Relaxed crystal structures

Ba2MnO4 (I4/mmm), relaxed in r2SCAN+U:
{"group": "I4/mmm", "cell": {"a": 3.93, "c": 13.259}, "sites": [["Ba", "4e", 0, 0, 0.356], ["Mn", "2a", 0, 0, 0], ["O", "4c", 0, 0.5, 0], ["O", "4e", 0, 0, 0.1451]]}

Mn3Ta2O8 (C2/c), relaxed in r2SCAN+U:
{"group": "C2/c", "cell": {"a": 19.321, "b": 6.094, "c": 5.268, "beta": 91.17}, "sites": [["Mn", "4e", 0, 0.149, 0.25], ["Mn", "8f", 0.2211, 0.1514, 0.2491], ["Ta", "8f", 0.1151, 0.3436, 0.7449], ["O", "8f", 0.0596, 0.1334, 0.5965], ["O", "8f", 0.0709, 0.3903, 0.0741], ["O", "8f", 0.1812, 0.4041, 0.458], ["O", "8f", 0.1896, 0.1513, 0.8707]]}

Ba7Mn4O15 (P21/c), relaxed in r2SCAN+U:
{"group": "P2_1/c", "cell": {"a": 7.177, "b": 10.039, "c": 10.696, "beta": 92.12}, "sites": [["Ba", "4e", 0.3451, 0.3486, 0.1958], ["Ba", "4e", -0.0018, 0.316, 0.4661], ["Ba", "4e", 0.1776, 0.0002, 0.3362], ["Ba", "2b", 0.5, 0, 0], ["Mn", "4e", 0.5747, 0.165, 0.4262], ["Mn", "4e", 0.769, 0.1703, 0.2238], ["O", "4e", 0.5136, 0.1007, 0.2588], ["O", "4e", 0.825, 0.0885, 0.3857], ["O", "4e", 0.6715, 0.3157, 0.3368], ["O", "4e", 0.6729, 0.2677, 0.0816], ["O", "4e", 0.3436, 0.2398, 0.4465], ["O", "4e", 0.8359, 0.023, 0.1333], ["O", "4e", 0.0012, 0.2494, 0.2145], ["O", "2d", 0.5, 0, 0.5]]}

Pb7Mn4O15 (Pc), relaxed in r2SCAN+U:
{"group": "Pc", "cell": {"a": 7.12, "b": 9.821, "c": 10.616, "beta": 94}, "sites": [["Pb", "2a", 0, 0.065, 0], ["Pb", "2a", 0.0019, 0.4326, 0.9122], ["Pb", "2a", 0.2128, 0.2649, 0.6303], ["Pb", "2a", 0.3166, 0.0845, 0.2728], ["Pb", "2a", 0.5014, 0.2487, 0.9774], ["Pb", "2a", 0.6912, 0.3956, 0.6431], ["Pb", "2a", 0.7956, 0.2584, 0.2836], ["Mn", "2a", 0.2278, 0.4234, 0.1691], ["Mn", "2a", 0.4124, 0.3998, 0.386], ["Mn", "2a", 0.5696, 0.0773, 0.529], ["Mn", "2a", 0.7576, 0.0674, 0.7484], ["O", "2a", 0.0033, 0.4821, 0.6249], ["O", "2a", 0.1553, 0.3473, 0.3209], ["O", "2a", 0.1624, 0.2854, 0.0546], ["O", "2a", 0.3272, 0.4363, 0.7958], ["O", "2a", 0.3405, 0.4634, 0.5448], ["O", "2a", 0.3721, 0.0367, 0.9685], ["O", "2a", 0.4203, 0.2253, 0.4647], ["O", "2a", 0.4673, 0.3353, 0.2235], ["O", "2a", 0.4918, 0.1177, 0.6951], ["O", "2a", 0.6694, 0.4277, 0.428], ["O", "2a", 0.6777, 0.0652, 0.3701], ["O", "2a", 0.6945, 0.0727, 0.1113], ["O", "2a", 0.7925, 0.1744, 0.6004], ["O", "2a", 0.7976, 0.2025, 0.8666], ["O", "2a", 0.9977, 0.0011, 0.7776]]}

Sr6Mn5O16 (Cmce), relaxed in r2SCAN+U:
{"group": "Cmce", "cell": {"a": 5.486, "b": 12.392, "c": 20.028}, "sites": [["Sr", "8f", 0, 0.0953, 0.3218], ["Sr", "8f", 0, 0.1134, 0.8319], ["Sr", "8f", 0, 0.1427, 0.5247], ["Mn", "4a", 0, 0, 0], ["Mn", "8f", 0, 0.126, 0.0934], ["Mn", "8f", 0, 0.2443, 0.6888], ["O", "8e", 0.25, 0.2437, 0.25], ["O", "8f", 0, 0.0896, 0.1846], ["O", "8f", 0, 0.099, 0.6905], ["O", "8f", 0, 0.1537, 0.0002], ["O", "16g", 0.2248, 0.236, 0.1161], ["O", "16g", 0.2324, 0.0175, 0.0693]]}

Sr8Mn7O22 (Cmce), relaxed in r2SCAN+U:
{"group": "Cmce", "cell": {"a": 5.479, "b": 12.389, "c": 27.427}, "sites": [["Sr", "8f", 0, 0.7221, 0.1977], ["Sr", "8f", 0, 0.0136, 0.19], ["Sr", "8f", 0, 0.4832, 0.0829], ["Sr", "8f", 0, 0.7681, 0.0516], ["Mn", "4a", 0, 0, 0], ["Mn", "8f", 0, 0.1266, 0.0679], ["Mn", "8f", 0, 0.2532, 0.1358], ["Mn", "8f", 0, 0.3831, 0.2053], ["O", "8e", 0.25, 0.37, 0.25], ["O", "8f", 0, 0.2168, 0.2022], ["O", "8f", 0, 0.5281, 0.2073], ["O", "8f", 0, 0.2801, 0.0675], ["O", "8f", 0, 0.9723, 0.0677], ["O", "16g", 0.2249, 0.3632, 0.1521], ["O", "16g", 0.2337, 0.1446, 0.1183], ["O", "16g", 0.2293, 0.1095, 0.0172]]}

Sr7Mn4O15 (I4/mmm), relaxed in r2SCAN+U:
{"group": "I4/mmm", "cell": {"a": 3.792, "c": 45.068}, "sites": [["Sr", "2b", 0, 0, 0.5], ["Sr", "4e", 0, 0, 0.4181], ["Sr", "4e", 0, 0, 0.1408], ["Sr", "4e", 0, 0, 0.2207], ["Mn", "4e", 0, 0, 0.043], ["Mn", "4e", 0, 0, 0.3193], ["O", "2a", 0, 0, 0], ["O", "8g", 0, 0.5, 0.0427], ["O", "8g", 0, 0.5, 0.1807], ["O", "4e", 0, 0, 0.0853], ["O", "4e", 0, 0, 0.3623], ["O", "4e", 0, 0, 0.2762]]}
